Relaxed structures: amorphous Zn68Ga24In8 oxide

A learned potential made each cell by melting and quenching, and DFT then relaxed it at 0 K.

A cell of the glass, with its volume free (Ga11In3O52Zn31), relaxed in r2SCAN+rVV10:
97
Lattice="10.6429 0 0 0 10.6429 0 0 0 10.6429" pbc="T T T"
O 7.586 1.256 0.081
O 3.594 8.227 0.116
O 7.595 8.9 0.09
O 10.46 0.442 0.171
Zn 9.88 2.236 0.286
O 0.704 3.508 0.299
O 4.459 5.05 0.409
Zn 9.362 9.445 0.404
O 3.324 2.325 0.76
Zn 0.89 6.997 0.836
O 5.238 10.409 0.862
Zn 8.893 4.648 1.035
O 7.419 6.034 1.127
Ga 5.887 5.182 1.565
O 6.035 3.286 1.727
O 10.132 5.956 1.688
Zn 0.728 0.002 1.836
Ga 7.351 1.966 1.778
Zn 1.847 3.064 1.761
Zn 3.985 0.962 1.88
Ga 3.412 8.638 1.897
O 8.956 2.862 2.06
O 2.106 7.342 2.263
O 9.984 9.217 2.253
O 2.585 10.248 2.284
Zn 6.284 9.502 2.366
Zn 8.937 7.263 2.492
O 0.894 1.667 2.901
O 7.19 0.551 2.976
O 1.993 4.48 3.132
O 4.755 8.514 3.167
O 5.157 5.562 3.28
O 7.533 8.288 3.338
Zn 3.202 5.994 3.383
Zn 0.135 5.225 3.47
Zn 5.217 3.539 3.565
O 3.932 2.092 3.656
Zn 9.908 2.392 3.764
Zn 1.084 7.982 3.871
In 8.991 9.722 4.089
O 10.105 6.949 4.188
Zn 1.646 0.413 4.266
Zn 6.307 7.038 4.288
Zn 2.401 3.152 4.49
O 0.438 9.591 4.723
Zn 7.241 1.41 4.802
O 6.593 3.175 4.806
O 10.055 4.016 4.755
O 2.661 7.206 4.836
O 9.122 1.018 5.016
Zn 3.944 8.659 5.032
Zn 4.509 0.996 5.105
O 3.096 10.324 5.473
O 7.475 6.041 5.589
O 1.388 1.934 5.668
Zn 9.116 6.953 5.841
O 6.094 0.3 5.887
O 5.557 7.984 5.967
Ga 6.963 4.373 6.12
O 2.414 4.462 6.089
Zn 0.477 3.633 6.248
O 8.625 8.959 6.169
Zn 2.052 6.383 6.462
Zn 0.025 9.102 6.547
O 5.223 4.898 6.716
Zn 6.785 9.348 6.784
O 4.063 2.036 6.864
Zn 9.245 0.813 6.961
O 0.31 7.226 7.046
In 2.292 0.771 7.127
Ga 3.782 3.837 7.173
Ga 5.202 6.705 7.246
O 7.857 3.635 7.509
O 0.267 0.032 7.629
Zn 5.665 1.139 7.701
O 3.405 6.929 7.725
O 0.222 4.048 8.05
O 7.775 0.968 8.113
Zn 9.091 4.725 8.454
O 5.709 9.988 8.624
Ga 0.066 7.112 8.881
O 2.682 0.126 9.015
O 3.176 4.001 8.952
O 8.992 6.521 9.039
O 5.79 6.767 8.984
Ga 7.5 2.531 9.11
O 5.633 2.595 9.184
Ga 1.367 4.226 9.441
Zn 0.918 10.25 9.48
In 3.728 6.466 9.71
Zn 4.088 9.744 9.723
O 1.459 6.099 9.76
Zn 7.373 7.078 10.009
O 8.68 3.599 10.056
O 0.259 8.467 10.128
Ga 6.666 10.393 10.184
Ga 4.383 3.29 10.322

A cell of the glass, with its volume free (Ga12In4O56Zn32), relaxed in r2SCAN+rVV10:
104
Lattice="10.8316 0 0 0 10.8316 0 0 0 10.8316" pbc="T T T"
O 0.284 3.55 0.01
O 10.063 7.621 0.072
O 5.628 2.563 0.222
O 4.211 9.625 0.182
O 1.992 0.78 0.422
Ga 10.664 5.831 0.449
O 8.827 5.412 0.515
Zn 10.81 9.364 0.482
Ga 1.789 2.598 0.627
Ga 5.563 4.405 0.736
O 8.525 2.259 0.794
Zn 8.126 7.3 0.765
O 3.933 5.136 1.208
O 1.68 8.699 1.307
O 6.619 10.83 1.278
Zn 5.604 9.168 1.486
O 10.05 10.748 1.488
Zn 8.255 3.98 1.696
Zn 2.762 10.342 1.747
Zn 5.458 1.474 1.902
O 0.836 5.801 1.938
Zn 9.971 1.807 2.192
O 5.745 7.457 2.327
O 8.265 8.369 2.298
Zn 8.233 10.331 2.311
O 6.476 4.422 2.387
O 1.116 2.587 2.471
Zn 4.092 6.5 2.462
O 3.83 2.257 2.717
Zn 1.087 7.461 2.856
Zn 0.465 4.338 3.082
O 4.375 10.036 3.099
Zn 0.017 10.302 3.242
O 9.348 3.523 3.262
O 1.844 10.77 3.464
Ga 2.34 1.676 3.642
Ga 6.995 7.966 3.645
O 6.353 1.887 3.695
O 2.875 7.307 3.661
O 9.235 0.641 3.807
Zn 4.995 3.347 3.763
O 0.089 8.565 4.111
Zn 7.157 4.996 4.176
O 7.12 9.754 4.227
Zn 5.643 0.209 4.277
Ga 3.642 8.831 4.322
Zn 8.12 2.25 4.456
O 0.517 5.199 4.788
O 7.746 6.709 4.778
O 5.204 8.045 5.044
O 5.389 4.595 5.087
Zn 9.826 4.265 5.285
O 2.585 1.888 5.478
In 8.654 10.331 5.497
Ga 0.82 8.806 5.748
O 7.98 3.958 5.762
Zn 4.883 6.3 5.758
O 2.675 9.335 5.941
O 10.362 2.443 5.961
O 5.151 0.142 6.22
Zn 1.673 5.541 6.208
O 7.77 1.228 6.332
Zn 5.838 9.111 6.483
O 10.471 10.068 6.454
Ga 1.218 2.423 6.616
Zn 3.214 0.381 6.667
Zn 7.941 6.95 6.665
O 3.34 6.173 6.786
Zn 6.275 4.242 6.893
O 7.718 9.016 6.906
O 0.889 7.411 6.973
Zn 8.902 2.656 7.275
Ga 6.272 1.1 7.393
O 1.565 3.991 7.442
O 6.228 6.168 7.478
In 2.998 7.899 7.751
O 1.375 0.934 7.858
O 5.768 2.755 7.971
Ga 10.529 0.155 8.07
O 4.986 8.652 8.206
O 8.853 6.986 8.389
O 3.974 0.614 8.674
O 9.283 1.305 8.706
O 9.307 4.03 8.65
Zn 0.474 4.247 8.922
In 0.014 7.642 8.862
In 8.052 9.068 8.959
O 6.68 0.076 9.059
Ga 5.631 6.832 9.201
O 1.896 9.011 9.151
O 10.048 9.625 9.262
Zn 4.437 2.495 9.397
Zn 8.145 5.35 9.401
Ga 5.005 10.072 9.428
Zn 2.232 0.142 9.5
O 3.784 6.836 9.654
O 1.018 5.957 9.78
Zn 9.595 2.603 10.08
O 6.286 5.276 10.087
O 2.92 3.343 10.179
O 6.776 8.042 10.224
Zn 2.874 5.256 10.347
Zn 7.181 1.256 10.662
Zn 2.848 8.158 10.742

A cell of the glass, with its volume free (Ga11In3O53Zn32), relaxed in r2SCAN+rVV10:
99
Lattice="10.7173 0 0 0 10.7173 0 0 0 10.7173" pbc="T T T"
O 2.165 4.896 0.094
O 10.32 4.077 0.333
Ga 6.363 6.888 0.444
O 0.659 9.61 0.577
In 5.401 3.655 0.735
Zn 8.532 4.602 0.652
Zn 2.576 9.157 0.671
O 8.439 9.484 0.894
Zn 8.152 0.759 1.02
Zn 0.433 0.819 1.183
O 1.796 2.226 1.212
O 0.15 6.764 1.263
Zn 3.334 1.039 1.439
O 3.052 7.41 1.389
Zn 9.969 8.432 1.416
Zn 0.977 3.929 1.786
O 4.785 2.116 2.105
O 6.514 7.069 2.29
Ga 1.604 6.781 2.403
O 5.99 10.133 2.427
O 8.012 4.502 2.498
O 4.518 4.721 2.489
Zn 7.407 8.956 2.509
O 3.131 10.103 2.473
O 7.84 1.579 2.692
O 0.226 0.491 3.103
O 1.741 5.126 3.18
O 8.953 8.083 3.206
Zn 6.085 1.19 3.447
Ga 8.656 3.025 3.4
Zn 5.019 6.312 3.4
Ga 4.616 9.508 3.438
Ga 4.02 3.256 3.463
O 10.503 3.278 3.464
Zn 1.503 9.877 3.463
In 8.08 6.208 3.647
O 1.24 7.988 3.78
Ga 0.799 1.881 4.144
O 2.597 2.333 4.227
O 4.297 7.881 4.215
Zn 0.485 4.926 4.595
O 5.329 2.813 4.718
Zn 10.202 8.032 4.689
O 5.007 0.052 4.817
O 6.448 5.635 4.951
O 9.717 6.163 5.042
O 8.23 3.245 5.192
Zn 2.709 8.109 5.243
O 2.184 10.101 5.395
Zn 3.492 1.022 5.487
Ga 6.535 3.85 5.619
O 0.277 1.497 5.928
O 10.015 9.362 6.059
O 7.057 8.763 6.172
O 0.357 4.231 6.398
Ga 0.71 10.483 6.435
Zn 9.623 2.829 6.474
Zn 6.606 6.923 6.481
Zn 5.811 10.285 6.527
O 1.951 7.128 6.648
Zn 9.959 5.725 7.013
Ga 8.428 9.671 6.951
O 7.576 0.599 7.083
O 3.22 1.8 7.185
Zn 1.736 3.183 7.239
O 4.927 7.008 7.369
O 6.303 3.528 7.475
O 8.078 6.133 7.591
Ga 3.295 6.246 7.577
O 3.118 4.494 7.823
Zn 4.468 3.13 7.966
O 4.686 10.268 8.099
O 1.057 9.995 8.22
O 9.034 3.217 8.273
Zn 1.26 8.024 8.271
Zn 2.565 0.589 8.633
In 7.437 1.958 8.661
Zn 7.421 4.766 8.75
O 10.654 6.658 8.708
Zn 4.691 8.438 8.664
O 8.834 9.203 8.747
O 1.302 2.228 8.929
Zn 8.815 7.277 9.052
O 2.965 7.344 9.22
Zn 10.325 2.722 9.664
Zn 10.354 10.15 9.674
Zn 4.947 0.549 9.818
O 4.391 2.58 9.901
Zn 7.323 9.514 10.02
O 6.815 0.686 10.173
Zn 2.485 3.071 10.2
O 5.832 8.37 10.23
O 7.171 3.554 10.309
Zn 0.406 5.734 10.334
O 3.217 10.715 10.434
O 9.702 1.085 10.548
O 7.984 6.289 10.486
O 5.109 5.614 10.607
Ga 3.38 6.248 10.7

A cell of the glass, with its volume free (Ga10In4O51Zn30), relaxed in r2SCAN+rVV10:
95
Lattice="10.5735 0 0 0 10.5735 0 0 0 10.5735" pbc="T T T"
O 5.053 0.066 0.086
O 9.218 4.035 0.144
Zn 1.837 6.638 0.065
Zn 8.587 9.089 0.197
Zn 5.841 6.812 0.388
O 1.726 0.488 0.625
O 4.957 5.054 0.627
O 2.703 8.296 0.585
O 0.22 6.201 0.918
Ga 1.173 9.341 0.916
Ga 5.909 3.556 1.025
O 1.847 3.566 1.323
Zn 0.01 4.293 1.471
Ga 4.639 0.706 1.736
O 5.494 8.183 1.694
Zn 8.101 1.375 1.751
Zn 1.145 1.749 1.887
O 4.626 2.537 2.066
O 8.35 9.248 2.105
O 7.257 3.171 2.223
Zn 3.697 8.411 2.314
O 6.377 0.542 2.573
O 9.886 1.189 2.574
Zn 10.32 7.038 2.584
O 0.674 8.856 2.614
Ga 6.617 9.241 2.634
Zn 3.052 3.473 2.805
O 3.495 10.364 2.819
O 8.509 6.407 2.907
Zn 9.715 9.952 3.272
O 10.082 4.014 3.43
In 7.991 4.536 3.664
O 1.921 1.973 3.757
Zn 5.953 2.111 3.825
O 3.491 7.677 4.045
Zn 10.483 2.254 4.136
O 1.019 6.539 4.142
O 3.639 4.223 4.432
Zn 1.444 8.407 4.424
O 6.355 8.773 4.434
Ga 3.028 0.623 4.494
Zn 2.795 5.948 4.649
In 7.968 7.37 4.677
O 6.229 6.092 4.765
O 9.598 8.777 4.819
O 7.02 3.228 4.988
Zn 0.066 5.128 4.976
O 4.751 1.101 5.071
Ga 4.955 7.445 5.204
O 1.989 9.934 5.412
O 8.901 5.624 5.626
Zn 2.512 3.379 5.715
Zn 5.397 4.612 5.756
O 7.876 0.3 5.867
O 10.137 1.898 5.922
In 5.955 10.251 6.033
Zn 8.131 2.179 6.247
O 3.982 6.117 6.285
Ga 9.005 9.536 6.417
O 2.512 1.694 6.517
O 1.046 4.413 6.528
O 4.733 8.716 6.595
Zn 0.874 0.64 6.718
O 7.941 8.033 6.971
Zn 2.871 9.156 7.027
O 5.116 3.538 7.285
Ga 8.588 6.149 7.345
Zn 10.447 3.144 7.452
O 10.364 9.868 7.527
In 4.189 1.789 7.76
O 1.946 7.633 7.765
O 8.492 3.096 7.924
Zn 1.266 5.775 7.861
O 5.896 0.583 7.996
O 6.986 5.707 8.057
Zn 3.807 6.603 8.121
Zn 6.684 3.849 8.388
O 10.03 6.381 8.461
Zn 6.653 7.625 8.475
Zn 0.318 8.337 8.553
O 2.869 10.401 8.581
O 0.349 1.935 8.901
O 2.581 5.508 9.318
O 4.927 7.65 9.307
Ga 1.902 1.195 9.502
O 3.299 2.392 9.545
Ga 6.429 0.904 9.726
Zn 9.131 2.384 9.714
Zn 3.951 9.251 9.808
O 6.32 2.744 9.994
O 7.702 7.394 10.235
Zn 9.117 5.967 10.297
O 10.445 8.877 10.317
O 8.138 0.637 10.426
Zn 3.251 4.073 10.42
